Relaxed point defects in BaPt4As6 (C2/c)

Each is one defect in a periodic cell, named by the atoms that it adds and removes. Nearby atoms may have rearranged, and its site needn't be the most stable one. Unless it was free, the lattice is the bulk crystal's, which may come from another functional.

Ba in place of one As atom (As47Ba9Pt32, charge -2, atomic moments summing to 0.7 μB), loosely relaxed in r2SCAN:
88
Lattice="-8.7552 -8.3819 -0.0003 8.7552 -8.3819 0.0003 -0.1509 -8.3819 12.067" pbc="T T T"
Pt -8.722 -8.368 0.017
Pt 0.03 -8.411 0.028
Pt 4.438 -8.407 0.016
Pt -4.349 -8.334 0.035
Pt -4.348 -4.183 0
Pt 0.01 -4.178 0.022
As -2.183 -13.646 0.621
As -1.151 -10.45 0.619
As 3.238 -6.27 0.631
As 2.228 -9.466 0.666
As -6.546 -9.426 0.687
As -5.52 -6.217 0.672
As -2.181 -5.279 0.712
As -1.131 -2.047 0.687
As 0.963 -12.379 2.269
As -3.389 -8.17 2.329
As 5.369 -8.228 2.322
As 1.004 -4 2.304
Pt -2.588 -14.293 2.939
Ba -0.052 -15.834 3.046
Pt 2.472 -14.283 3.024
Ba -4.433 -11.664 2.989
Ba 4.342 -11.706 3.016
Pt -6.932 -10.086 3.029
Pt -1.918 -10.093 2.955
Pt 1.838 -10.114 3.015
Pt 6.864 -10.122 3.034
Ba -0.009 -7.505 3.014
Pt 2.501 -5.915 2.993
Pt -2.531 -5.926 3.059
As -1.124 -12.371 3.569
As -5.432 -8.174 3.733
As 3.341 -8.206 3.714
As -1.029 -4.014 3.719
As -3.289 -14.626 5.337
As -6.64 -13.639 5.338
As -2.27 -9.458 5.331
As 1.086 -18.827 5.381
As -2.28 -17.839 5.369
As 5.431 -14.63 5.397
As 2.065 -13.647 5.396
As 1.059 -10.47 5.376
Pt -0.154 -12.605 5.806
Pt -0.104 -16.787 6.005
Pt 4.296 -16.755 6.029
Pt -4.448 -12.557 5.979
Pt 4.274 -12.582 6.043
Pt 8.671 -12.565 6.018
Pt -0.087 -8.387 6.012
Pt 4.291 -8.365 6.02
As 2.043 -15.725 6.725
As -1.216 -14.704 6.662
As -2.252 -11.515 6.658
As 6.44 -11.515 6.695
As -5.599 -10.507 6.676
As 3.169 -10.502 6.687
As 2.084 -7.303 6.684
As -1.245 -6.312 6.671
As 0.868 -21.105 8.32
As 5.352 -16.953 8.306
As -3.48 -16.922 8.326
Ba 0.682 -12.629 8.607
Ba -4.508 -13.519 8.859
Pt -2.746 -19.255 9.042
Pt 2.478 -19.278 9.042
Ba -0.141 -17.814 9.049
Pt -1.896 -15.123 9.03
Pt -7.052 -14.974 9.043
Pt 6.817 -15.032 9.037
Ba 4.203 -13.68 9.044
Pt -2.587 -10.806 9.015
Pt 1.697 -15.386 9.123
Pt 2.814 -10.657 9.126
Ba -0.017 -9.189 9.085
As -1.164 -21.117 9.738
As 3.375 -17.062 9.781
As -5.449 -16.719 9.809
As -1.811 -12.864 10.178
As 1.026 -23.054 11.418
As 2.101 -19.901 11.39
As -3.388 -18.876 11.414
As 5.433 -18.874 11.414
As -2.267 -15.736 11.42
As 6.456 -15.703 11.392
As 0.999 -14.734 11.398
As 2.134 -11.462 11.395
Pt -0.136 -20.942 12.026
Pt -4.508 -20.961 12.065

Pt in place of one Ba atom (As48Ba7Pt33, charge -2), relaxed in r2SCAN:
88
Lattice="-8.7552 -8.3819 -0.0003 8.7552 -8.3819 0.0003 -0.1509 -8.3819 12.067" pbc="T T T"
Pt -4.364 -12.567 0.018
Pt -0.006 -12.56 0.002
Pt 4.372 -12.577 0.012
Pt -4.393 -8.369 0.011
Pt 4.4 -8.376 0.011
Pt 0.004 -4.186 0.006
Pt -0.007 -16.724 0.123
As -2.165 -13.657 0.706
As -1.162 -10.439 0.669
As 2.197 -9.455 0.677
As -6.603 -9.42 0.691
As -5.576 -6.254 0.693
As 3.234 -6.253 0.669
As -2.192 -5.266 0.678
As -1.145 -2.048 0.688
As 0.949 -12.432 2.317
As -3.448 -8.201 2.332
As 5.448 -8.199 2.322
As 0.977 -3.999 2.318
Pt -0.045 -16.265 3.018
Pt -2.377 -14.408 3.028
Pt 2.291 -14.41 3.014
Ba -4.416 -11.736 3.026
Ba 4.33 -11.739 3.016
Pt -7.01 -10.066 3.007
Pt -1.92 -10.124 3.026
Pt 1.834 -10.124 3.019
Pt 6.924 -10.068 3.037
Ba -0.042 -7.511 3.022
Pt -2.559 -5.926 3.026
Pt 2.475 -5.926 3.017
As -1.033 -12.432 3.724
As -5.531 -8.198 3.722
As 3.364 -8.201 3.71
As -1.06 -3.999 3.725
As 2.08 -13.657 5.336
As 1.062 -18.813 5.356
As -2.236 -17.803 5.352
As -3.263 -14.636 5.35
As 5.437 -14.634 5.375
As -6.648 -13.647 5.364
As 1.078 -10.439 5.375
As -2.28 -9.453 5.368
Pt -0.077 -16.726 5.921
Pt -4.446 -16.752 6.03
Pt 4.272 -16.757 6.033
Pt -4.457 -12.576 6.029
Pt -0.079 -12.56 6.04
Pt 4.279 -12.567 6.025
Pt 8.666 -12.567 6.038
Pt -0.087 -8.378 6.046
As 2.08 -15.684 6.69
As -1.224 -14.7 6.68
As -2.277 -11.5 6.704
As 6.47 -11.482 6.697
As -5.637 -10.507 6.685
As 3.131 -10.497 6.689
As 2.105 -7.311 6.705
As -1.257 -6.313 6.691
As 0.886 -21.129 8.345
As -3.485 -16.928 8.343
As 5.266 -16.938 8.342
As 0.895 -12.739 8.342
Ba -0.111 -17.625 8.958
Pt -2.633 -19.211 9.056
Pt 2.399 -19.222 9.054
Pt -7.023 -15.028 9.057
Pt -1.969 -15.027 9.052
Pt 1.752 -15.028 9.057
Pt 6.772 -15.029 9.053
Ba -4.496 -13.461 9.054
Ba 4.262 -13.44 9.056
Pt -2.635 -10.84 9.056
Pt 2.399 -10.831 9.055
Ba -0.124 -9.244 9.152
As -1.131 -21.121 9.766
As -5.506 -16.929 9.766
As 3.254 -16.939 9.769
As -1.121 -12.747 9.765
As 0.989 -23.081 11.429
As 2.041 -19.882 11.405
As -3.366 -18.88 11.423
As 5.403 -18.89 11.425
As -2.338 -15.694 11.404
As 6.44 -15.684 11.419
As 1.022 -14.695 11.418
As 2.049 -11.481 11.414
Pt -0.146 -16.761 12.065

Pt in place of one Ba atom (As48Ba7Pt33, charge -4), relaxed in r2SCAN:
88
Lattice="-8.7552 -8.3819 -0.0003 8.7552 -8.3819 0.0003 -0.1509 -8.3819 12.067" pbc="T T T"
Pt -4.364 -12.562 0.011
Pt -0.008 -12.562 0.004
Pt -4.39 -8.371 0.013
Pt 4.397 -8.373 0.016
Pt -4.378 -4.201 0.001
Pt 0.004 -4.186 0.007
Pt -0.014 -16.716 0.13
As -2.175 -13.656 0.715
As -1.158 -10.44 0.669
As 2.199 -9.459 0.674
As -6.618 -9.415 0.688
As 3.238 -6.253 0.666
As -5.568 -6.249 0.693
As -2.187 -5.271 0.678
As -1.136 -2.045 0.681
As 0.946 -12.449 2.319
As -3.449 -8.209 2.337
As 5.453 -8.214 2.329
As 0.979 -3.997 2.322
Pt -0.043 -16.216 3.021
Pt -2.364 -14.421 3.032
Pt 2.277 -14.421 3.011
Ba -4.416 -11.748 3.03
Ba 4.331 -11.748 3.013
Pt -7.032 -10.068 3.003
Pt -1.912 -10.127 3.03
Pt 1.827 -10.126 3.015
Pt 6.949 -10.068 3.04
Ba -0.042 -7.512 3.022
Pt -2.559 -5.931 3.029
Pt 2.473 -5.931 3.014
As -1.03 -12.449 3.722
As -5.536 -8.213 3.714
As 3.366 -8.209 3.705
As -1.062 -3.997 3.721
As 2.09 -13.655 5.328
As 1.053 -18.808 5.361
As -2.221 -17.797 5.355
As -3.271 -14.631 5.351
As 5.433 -14.634 5.378
As -6.653 -13.652 5.365
As 1.074 -10.44 5.374
As -2.282 -9.457 5.369
Pt -0.07 -16.715 5.915
Pt -4.449 -16.753 6.028
Pt 4.274 -16.754 6.027
Pt -4.462 -12.583 6.043
Pt -0.078 -12.561 6.037
Pt 4.278 -12.562 6.031
Pt 8.666 -12.567 6.037
Pt -0.094 -8.382 6.05
As 2.079 -15.683 6.679
As -1.223 -14.7 6.665
As -2.28 -11.503 6.707
As 6.475 -11.475 6.693
As -5.639 -10.505 6.674
As 3.13 -10.495 6.685
As 2.095 -7.316 6.702
As -1.259 -6.313 6.693
As 0.883 -21.125 8.347
As -3.486 -16.92 8.341
As 5.263 -16.935 8.343
As 0.898 -12.733 8.34
Ba -0.108 -17.622 8.946
Pt 1.756 -15.031 9.048
Pt -2.628 -19.203 9.056
Pt 2.4 -19.219 9.05
Pt -7.03 -15.027 9.06
Pt -1.963 -15.026 9.05
Pt 6.768 -15.033 9.062
Ba -4.496 -13.468 9.055
Ba 4.262 -13.434 9.055
Pt -2.637 -10.837 9.059
Pt 2.394 -10.823 9.053
Ba -0.127 -9.242 9.165
As -1.134 -21.116 9.769
As -5.506 -16.921 9.768
As 3.257 -16.936 9.767
As -1.119 -12.743 9.763
As 0.988 -23.083 11.445
As 2.044 -19.886 11.403
As -3.365 -18.878 11.424
As 5.404 -18.888 11.436
As -2.328 -15.698 11.408
As 6.442 -15.684 11.43
As 1.024 -14.695 11.416
As 2.044 -11.475 11.417
Pt -0.139 -16.764 12.062

Pt in place of one Ba atom (As48Ba7Pt33, charge -1, atomic moments summing to 0.9 μB), relaxed in r2SCAN:
88
Lattice="-8.7552 -8.3819 -0.0003 8.7552 -8.3819 0.0003 -0.1509 -8.3819 12.067" pbc="T T T"
Pt -4.355 -12.572 0.031
Pt 4.374 -12.575 0.02
Pt -4.392 -8.371 0.009
Pt 4.405 -8.381 0.007
Pt 0.012 -4.195 0.007
Pt 0 -16.725 0.106
As -2.147 -13.662 0.702
As -1.16 -10.438 0.672
As 2.201 -9.455 0.675
As -6.603 -9.422 0.685
As -5.577 -6.256 0.685
As 3.241 -6.257 0.673
As -2.192 -5.267 0.675
As -1.13 -2.051 0.668
As 0.949 -12.422 2.316
As -3.451 -8.206 2.326
As 5.444 -8.202 2.316
As 0.975 -4.008 2.319
Pt -0.042 -16.183 3.02
Pt -2.372 -14.411 3.027
Pt 2.289 -14.41 3.017
Ba -4.442 -11.694 3.029
Ba 4.358 -11.693 3.014
Pt -1.924 -10.122 3.026
Pt 1.838 -10.123 3.019
Pt -7.067 -10.033 3.014
Pt 6.985 -10.033 3.029
Ba -0.042 -7.51 3.021
Pt -2.573 -5.926 3.022
Pt 2.488 -5.927 3.021
As -1.034 -12.422 3.726
As -5.527 -8.202 3.727
As 3.368 -8.207 3.717
As -1.058 -4.008 3.724
As 2.063 -13.661 5.341
As 1.047 -18.814 5.374
As -2.236 -17.804 5.357
As -3.263 -14.637 5.358
As 5.43 -14.638 5.371
As -6.648 -13.648 5.368
As 1.076 -10.438 5.373
As -2.285 -9.454 5.369
Pt -0.084 -16.724 5.935
Pt -4.447 -16.753 6.033
Pt 4.266 -16.762 6.036
Pt -4.458 -12.574 6.022
Pt -0.084 -12.557 6.044
Pt 4.271 -12.572 6.012
Pt 8.659 -12.576 6.037
Pt -0.092 -8.38 6.045
As 2.076 -15.688 6.696
As -1.227 -14.695 6.688
As -2.278 -11.499 6.706
As 6.464 -11.489 6.695
As -5.641 -10.511 6.685
As 3.128 -10.5 6.685
As 2.101 -7.316 6.703
As -1.263 -6.319 6.69
As 0.882 -21.136 8.345
As -3.484 -16.933 8.346
As 5.266 -16.946 8.344
As 0.898 -12.744 8.346
Ba -0.117 -17.633 8.972
Pt -2.642 -19.221 9.055
Pt 2.396 -19.227 9.052
Pt -7.022 -15.032 9.053
Pt -1.97 -15.031 9.056
Pt 1.748 -15.033 9.059
Pt 6.772 -15.033 9.05
Ba -4.496 -13.46 9.054
Ba 4.26 -13.447 9.056
Pt -2.632 -10.846 9.058
Pt 2.405 -10.839 9.055
Ba -0.119 -9.251 9.137
As -1.134 -21.126 9.763
As -5.507 -16.933 9.763
As 3.253 -16.946 9.767
As -1.118 -12.754 9.765
As 0.992 -23.077 11.422
As 2.043 -19.881 11.404
As -3.363 -18.882 11.426
As 5.405 -18.894 11.425
As -2.335 -15.698 11.406
As 6.444 -15.688 11.413
As 1.028 -14.701 11.419
As 2.056 -11.489 11.415
Pt -0.152 -20.939 12.065
Pt -0.142 -16.763 12.064

Pt in place of one Ba atom (As48Ba7Pt33, charge -3, atomic moments summing to 0.7 μB), relaxed in r2SCAN:
88
Lattice="-8.7552 -8.3819 -0.0003 8.7552 -8.3819 0.0003 -0.1509 -8.3819 12.067" pbc="T T T"
Pt -4.364 -12.565 0.013
Pt -0.007 -12.563 0.004
Pt -4.392 -8.37 0.012
Pt 4.398 -8.376 0.014
Pt -4.379 -4.198 0.009
Pt 0.004 -4.186 0.007
Pt -0.012 -16.719 0.128
As -2.171 -13.657 0.711
As -1.16 -10.44 0.668
As 2.198 -9.458 0.675
As -6.612 -9.417 0.689
As -5.573 -6.251 0.693
As 3.236 -6.254 0.667
As -2.189 -5.269 0.678
As -1.14 -2.047 0.683
As 0.948 -12.441 2.319
As -3.449 -8.205 2.334
As 5.451 -8.207 2.325
As 0.978 -3.997 2.32
Pt -0.042 -16.23 3.022
Pt -2.368 -14.416 3.031
Pt 2.284 -14.416 3.013
Ba -4.416 -11.741 3.026
Ba 4.332 -11.742 3.016
Pt -7.023 -10.065 3.005
Pt -1.915 -10.125 3.027
Pt 1.831 -10.125 3.017
Pt 6.939 -10.066 3.038
Ba -0.041 -7.51 3.022
Pt -2.559 -5.929 3.028
Pt 2.477 -5.928 3.015
As -1.032 -12.441 3.723
As -5.534 -8.206 3.718
As 3.366 -8.205 3.708
As -1.061 -3.998 3.723
As 2.084 -13.657 5.332
As 1.056 -18.81 5.359
As -2.228 -17.799 5.354
As -3.267 -14.634 5.351
As 5.435 -14.635 5.376
As -6.651 -13.651 5.365
As 1.075 -10.44 5.375
As -2.282 -9.457 5.368
Pt -0.073 -16.719 5.917
Pt -4.448 -16.753 6.03
Pt 4.273 -16.757 6.029
Pt -4.46 -12.579 6.033
Pt -0.079 -12.561 6.038
Pt 4.279 -12.565 6.027
Pt 8.667 -12.567 6.037
Pt -0.093 -8.381 6.048
As 2.079 -15.684 6.684
As -1.224 -14.701 6.673
As -2.279 -11.503 6.706
As 6.473 -11.478 6.693
As -5.639 -10.507 6.68
As 3.13 -10.498 6.687
As 2.098 -7.315 6.703
As -1.258 -6.313 6.692
As 0.884 -21.127 8.346
As -3.485 -16.924 8.342
As 5.264 -16.936 8.342
As 0.896 -12.736 8.341
Ba -0.11 -17.623 8.95
Pt -2.631 -19.208 9.055
Pt 2.399 -19.22 9.053
Pt -7.025 -15.026 9.059
Pt -1.966 -15.026 9.051
Pt 1.753 -15.03 9.051
Pt 6.769 -15.03 9.057
Ba -4.496 -13.462 9.055
Ba 4.261 -13.437 9.054
Pt -2.635 -10.838 9.057
Pt 2.396 -10.827 9.054
Ba -0.125 -9.242 9.16
As -1.133 -21.118 9.768
As -5.506 -16.925 9.767
As 3.255 -16.937 9.768
As -1.12 -12.744 9.764
As 0.988 -23.084 11.437
As 2.043 -19.886 11.404
As -3.366 -18.879 11.423
As 5.404 -18.89 11.43
As -2.332 -15.697 11.406
As 6.441 -15.684 11.425
As 1.023 -14.695 11.416
As 2.046 -11.477 11.416
Pt -0.142 -16.763 12.063

Pt in place of one As atom (As47Ba8Pt33, charge -1), relaxed in r2SCAN:
88
Lattice="-8.7552 -8.3819 -0.0003 8.7552 -8.3819 0.0003 -0.1509 -8.3819 12.067" pbc="T T T"
Pt -4.361 -12.586 0.008
Pt 0 -12.575 0.001
Pt -4.369 -8.362 0.006
Pt 0.004 -8.395 0.014
Pt -4.379 -4.191 -0.001
As -2.183 -5.25 0.639
As -1.153 -2.076 0.64
As -2.181 -13.654 0.665
As -1.166 -10.449 0.652
As -6.553 -9.474 0.651
As 2.194 -9.458 0.658
As 3.225 -6.259 0.652
As -5.535 -6.245 0.665
As 0.979 -12.388 2.318
As -3.403 -8.186 2.311
As 5.36 -8.203 2.308
As 0.98 -3.997 2.295
Ba -0.029 -15.882 3.001
Pt -2.543 -14.301 3.018
Pt 2.472 -14.295 3.041
Ba -4.412 -11.691 2.999
Ba 4.341 -11.693 3.008
Pt -6.924 -10.11 3.009
Pt -1.904 -10.098 3.013
Pt 1.827 -10.101 3.008
Pt 6.86 -10.11 3.007
Ba -0.036 -7.495 3.026
Pt -2.543 -5.906 3.005
Pt 2.477 -5.918 3.008
As -1.057 -12.37 3.704
As -5.427 -8.192 3.729
As 3.333 -8.198 3.714
As -1.042 -4.006 3.711
As 1.082 -18.822 5.367
As -2.261 -17.827 5.359
As -3.29 -14.631 5.375
As 5.467 -14.631 5.373
As -6.65 -13.646 5.358
As 2.095 -13.626 5.416
As 1.082 -10.44 5.37
As -2.268 -9.447 5.367
Pt -0.079 -16.763 6.019
Pt 4.304 -16.753 6.031
Pt -4.472 -12.576 6.007
Pt -0.128 -12.556 6.001
Pt 4.304 -12.569 6.005
Pt 8.669 -12.564 6.024
Pt -0.076 -8.382 6.036
Pt 4.296 -8.374 6.019
As 2.093 -15.703 6.711
As -1.227 -14.694 6.696
As -2.316 -11.517 6.681
As 6.46 -11.503 6.686
As -5.612 -10.506 6.672
As 3.16 -10.519 6.659
As 2.096 -7.312 6.701
As -1.232 -6.317 6.684
As 0.886 -21.121 8.33
As -3.494 -16.936 8.336
As 5.308 -16.935 8.333
Pt 0.938 -12.687 8.44
Pt -2.689 -19.24 9.05
Pt 2.43 -19.245 9.034
Ba -0.128 -17.706 9.044
Pt -1.948 -15.065 9.041
Pt 6.831 -15.056 9.047
Ba -4.488 -13.5 9.036
Ba 4.266 -13.534 9.038
Pt -2.687 -10.863 9.038
Pt 2.636 -10.769 9.048
Ba -0.054 -9.392 9.048
Pt 1.745 -15.15 9.091
Pt -7.038 -15.018 9.054
As -1.1 -12.764 9.67
As -1.134 -21.127 9.756
As 3.284 -16.972 9.755
As -5.494 -16.861 9.771
As 2.1 -11.527 11.347
As 1.011 -23.082 11.415
As 2.055 -19.893 11.393
As -3.383 -18.888 11.415
As 5.386 -18.906 11.398
As -2.312 -15.693 11.397
As 6.448 -15.709 11.397
As 1.013 -14.725 11.418
Pt -0.138 -12.573 12.04
Pt 4.244 -16.766 12.065
Pt -0.136 -8.395 12.06

As in place of one Ba atom (As49Ba7Pt32, charge +1), loosely relaxed in r2SCAN:
88
Lattice="-8.7552 -8.3819 -0.0003 8.7552 -8.3819 0.0003 -0.1509 -8.3819 12.067" pbc="T T T"
Pt -4.366 -12.565 0.027
Pt -0.008 -12.556 0.002
Pt 4.365 -12.583 0.013
Pt -4.384 -8.375 0
Pt -0.023 -16.699 0.209
As -1.137 -2.094 0.552
As -2.173 -13.627 0.669
As -1.169 -10.434 0.662
As 2.176 -9.46 0.662
As -6.575 -9.444 0.684
As -5.56 -6.254 0.694
As 3.228 -6.252 0.664
As -2.205 -5.278 0.663
As 0.965 -12.41 2.306
As -3.443 -8.207 2.32
As 5.367 -8.188 2.302
As 0.948 -4.007 2.307
As -0.309 -15.934 2.605
Pt -2.328 -14.432 3.011
Pt 2.278 -14.404 3.001
Ba -4.459 -11.666 3.034
Ba 4.435 -11.604 2.998
Pt -1.92 -10.115 3.018
Pt 1.831 -10.12 3.018
Pt -7.079 -10.029 3.022
Pt 7.241 -9.802 2.962
Ba -0.051 -7.498 3.015
Pt -2.578 -5.919 3.013
Pt 2.488 -5.92 3.022
As -1.018 -12.409 3.724
As -5.509 -8.193 3.729
As 3.328 -8.208 3.737
As -1.063 -3.997 3.719
As -3.272 -14.626 5.348
As 2.086 -13.657 5.328
As 1.065 -18.815 5.391
As -2.184 -17.775 5.369
As 5.437 -14.638 5.363
As -6.637 -13.644 5.372
As 1.082 -10.44 5.371
As -2.269 -9.449 5.369
Pt -4.446 -16.752 6.018
Pt 4.28 -16.762 6.035
Pt -0.059 -16.736 6.005
Pt -4.452 -12.567 6.02
Pt -0.073 -12.562 6.033
Pt 4.284 -12.568 5.992
Pt 8.668 -12.577 6.029
Pt -0.081 -8.379 6.04
As 2.098 -15.678 6.694
As -1.218 -14.693 6.681
As -2.272 -11.502 6.694
As 6.47 -11.494 6.662
As -5.62 -10.511 6.692
As 3.139 -10.507 6.679
As 2.1 -7.317 6.71
As -1.261 -6.316 6.69
As 0.885 -21.146 8.342
As 5.276 -16.961 8.34
As -3.481 -16.935 8.326
As 0.907 -12.755 8.329
Pt -2.641 -19.223 9.026
Pt 2.405 -19.242 9.045
Ba -0.112 -17.648 9.002
Pt -1.974 -15.041 9.035
Ba -4.506 -13.485 9.046
Ba 4.272 -13.46 9.027
Pt -2.638 -10.864 9.048
Pt 2.413 -10.849 9.046
Pt -7.048 -15.065 9.072
Pt 6.789 -15.053 9.057
Pt 1.757 -15.034 9.052
Ba -0.123 -9.293 9.09
As 3.25 -16.953 9.749
As -1.115 -12.774 9.743
As -1.136 -21.131 9.751
As -5.506 -16.953 9.756
As 0.998 -23.066 11.448
As 2.039 -19.891 11.396
As -3.365 -18.889 11.399
As 5.362 -18.903 11.396
As -2.334 -15.705 11.391
As 6.417 -15.686 11.418
As 1.02 -14.714 11.409
As 2.055 -11.501 11.399
Pt -0.152 -16.765 12.064
Pt 4.235 -16.771 12.062
Pt -0.14 -12.598 12.052

As in place of one Ba atom (As49Ba7Pt32, charge -1, atomic moments summing to 1.2 μB), loosely relaxed in r2SCAN:
88
Lattice="-8.7552 -8.3819 -0.0003 8.7552 -8.3819 0.0003 -0.1509 -8.3819 12.067" pbc="T T T"
Pt -4.366 -12.564 0.02
Pt 4.377 -12.568 0.006
Pt -4.389 -8.37 -0.001
Pt -0.002 -16.701 0.176
As -2.162 -13.639 0.674
As -1.166 -10.425 0.66
As -6.578 -9.445 0.686
As 2.193 -9.444 0.663
As 3.234 -6.255 0.663
As -5.567 -6.247 0.666
As -2.193 -5.263 0.667
As -1.147 -2.062 0.678
As 0.951 -12.387 2.3
As -3.456 -8.2 2.321
As 5.421 -8.23 2.31
As 0.97 -4.021 2.312
As -0.049 -15.683 2.63
Pt -2.298 -14.449 3.003
Pt 2.24 -14.427 2.991
Ba -4.428 -11.728 3.027
Ba 4.344 -11.722 3.008
Pt -6.994 -10.088 3.013
Pt -1.928 -10.108 3.019
Pt 1.842 -10.099 3.012
Pt 6.908 -10.092 3.022
Ba -0.044 -7.513 3.02
Pt -2.566 -5.93 3.016
Pt 2.481 -5.933 3.012
As -1.021 -12.403 3.716
As -5.521 -8.217 3.717
As 3.37 -8.2 3.712
As -1.053 -4.018 3.719
As -3.265 -14.637 5.34
As 2.071 -13.664 5.333
As 1.055 -18.82 5.362
As -2.235 -17.817 5.352
As 5.437 -14.643 5.365
As -6.645 -13.649 5.36
As 1.08 -10.434 5.371
As -2.276 -9.45 5.368
Pt -4.445 -16.757 6.024
Pt -0.081 -16.751 5.978
Pt 4.271 -16.762 6.029
Pt -4.454 -12.575 6.017
Pt -0.077 -12.564 6.028
Pt 4.278 -12.576 6.008
Pt 8.666 -12.577 6.028
Pt -0.09 -8.38 6.044
As 2.077 -15.692 6.688
As -1.229 -14.702 6.68
As -2.274 -11.503 6.693
As 6.466 -11.493 6.686
As -5.638 -10.516 6.68
As 3.137 -10.504 6.679
As 2.099 -7.316 6.694
As -1.258 -6.317 6.686
As 0.883 -21.129 8.335
As -3.484 -16.932 8.334
As 5.271 -16.949 8.333
As 0.901 -12.745 8.331
Pt -2.646 -19.221 9.043
Pt 2.401 -19.227 9.045
Ba -0.118 -17.637 8.98
Pt -7.024 -15.032 9.045
Pt -1.974 -15.028 9.044
Pt 1.749 -15.031 9.047
Ba -4.497 -13.459 9.043
Ba 4.264 -13.457 9.041
Pt -2.632 -10.846 9.043
Pt 2.411 -10.839 9.045
Pt 6.779 -15.039 9.052
Ba -0.115 -9.255 9.135
As -1.135 -21.124 9.755
As -5.507 -16.931 9.754
As 3.256 -16.944 9.755
As -1.116 -12.75 9.752
As 0.998 -23.065 11.405
As 2.045 -19.874 11.395
As -3.369 -18.878 11.41
As 5.407 -18.889 11.406
As -2.333 -15.691 11.397
As 6.444 -15.689 11.416
As 1.024 -14.695 11.409
As 2.052 -11.493 11.4
Pt -0.154 -20.927 12.058
Pt -0.145 -16.753 12.06
Pt 4.252 -16.758 12.064
Pt -0.145 -12.57 12.063

As in place of one Ba atom (As49Ba7Pt32, charge -3), relaxed in r2SCAN:
88
Lattice="-8.7552 -8.3819 -0.0003 8.7552 -8.3819 0.0003 -0.1509 -8.3819 12.067" pbc="T T T"
Pt -0.016 -16.68 0.031
Pt -4.37 -12.574 0.006
Pt -4.395 -8.38 0.005
Pt 0.005 -8.389 0.003
Pt -4.374 -4.195 0.007
Pt 0.013 -4.196 -0.001
As -1.096 -2.03 0.619
As -2.183 -13.647 0.701
As -1.161 -10.448 0.662
As 2.189 -9.461 0.664
As -6.646 -9.4 0.657
As -5.566 -6.251 0.678
As 3.236 -6.263 0.667
As -2.193 -5.267 0.67
As 0.958 -12.437 2.309
As -3.447 -8.235 2.318
As 5.42 -8.221 2.312
As 0.979 -4.02 2.327
As -0.085 -16.131 2.744
Pt -2.375 -14.427 3.02
Pt 2.322 -14.403 3.003
Ba -4.503 -11.638 3.015
Ba 4.421 -11.629 3.005
Pt -1.916 -10.143 3.023
Pt 1.833 -10.134 3.007
Pt -7.256 -9.921 3.016
Pt 7.188 -9.935 3.004
Ba -0.041 -7.518 3.007
Pt -2.572 -5.947 3.012
Pt 2.483 -5.942 3.015
As -1.03 -12.446 3.712
As -5.513 -8.21 3.717
As 3.359 -8.227 3.715
As -1.074 -4.025 3.705
As -3.268 -14.635 5.337
As 2.092 -13.659 5.325
As 1.014 -18.787 5.399
As -2.183 -17.778 5.362
As 5.437 -14.647 5.361
As -6.644 -13.646 5.358
As 1.079 -10.449 5.368
As -2.27 -9.463 5.362
Pt -4.435 -16.765 6.021
Pt 4.273 -16.77 6.029
Pt -4.458 -12.579 6.019
Pt -0.073 -12.562 6.033
Pt 4.287 -12.573 6.006
Pt 8.657 -12.572 6.025
Pt -0.089 -8.391 6.021
Pt -0.077 -16.72 6.068
As 2.095 -15.673 6.702
As -1.242 -14.678 6.704
As -2.272 -11.507 6.698
As 6.47 -11.481 6.671
As -5.643 -10.516 6.665
As 3.138 -10.505 6.682
As 2.092 -7.323 6.672
As -1.251 -6.329 6.664
As 0.876 -21.132 8.331
As 5.261 -16.952 8.337
As -3.481 -16.918 8.334
As 0.91 -12.742 8.339
Pt -2.636 -19.206 9.038
Pt 2.394 -19.231 9.035
Ba -0.113 -17.634 9.033
Pt -7.009 -15.022 9.029
Pt 6.759 -15.03 9.034
Ba -4.495 -13.446 9.046
Ba 4.262 -13.433 9.041
Pt -1.978 -15.023 9.06
Pt 1.764 -15.032 9.057
Pt -2.624 -10.849 9.055
Pt 2.405 -10.828 9.057
Ba -0.118 -9.245 9.063
As -1.144 -21.12 9.75
As 3.261 -16.951 9.755
As -5.505 -16.92 9.757
As -1.108 -12.75 9.759
As 1.008 -23.053 11.382
As 2.041 -19.887 11.392
As -3.368 -18.886 11.411
As 5.411 -18.896 11.423
As -2.329 -15.701 11.412
As 6.428 -15.665 11.39
As 1.023 -14.711 11.424
As 2.052 -11.488 11.42
Pt -0.159 -20.941 12.055
Pt 4.253 -16.767 12.065
